Relaxed crystal structures

NaBaThF7 (P21/m), relaxed in r2SCAN:
{"group": "P2_1/m", "cell": {"a": 6.301, "b": 5.716, "c": 9.39, "beta": 115.8}, "sites": [["Na", "2e", 0.8042, 0.25, 0.4895], ["Ba", "2e", 0.1025, 0.25, 0.1756], ["Th", "2e", 0.5751, 0.75, 0.1864], ["F", "4f", 0.6969, 0.9796, 0.01], ["F", "2e", 0.1581, 0.75, 0.1411], ["F", "4f", 0.5036, 1.0084, 0.3421], ["F", "4f", 0.9069, 0.9862, 0.3278]]}

NaBaThF7 (P21/m), relaxed in LDA:
{"group": "P2_1/m", "cell": {"a": 6.08, "b": 5.614, "c": 9.03, "beta": 113.91}, "sites": [["Na", "2e", 0.7883, 0.25, 0.5036], ["Ba", "2e", 0.0949, 0.25, 0.1742], ["Th", "2e", 0.5728, 0.75, 0.1895], ["F", "4f", 0.6996, 0.9801, 0.0094], ["F", "2e", 0.1506, 0.75, 0.1465], ["F", "4f", 0.4877, 0.0103, 0.3463], ["F", "4f", 0.9006, 0.9876, 0.3309]]}

RbNaThF6 (P-3), relaxed in r2SCAN:
{"group": "P-3", "cell": {"a": 6.332, "c": 8.209}, "sites": [["Th", "2d", "1/3", "2/3", 0.1172], ["Rb", "2d", "1/3", "2/3", 0.6063], ["Na", "2c", 0, 0, 0.2175], ["F", "6g", 0.1135, 0.3786, 0.3098], ["F", "6g", 0.3883, 0.3112, 0.0929]]}
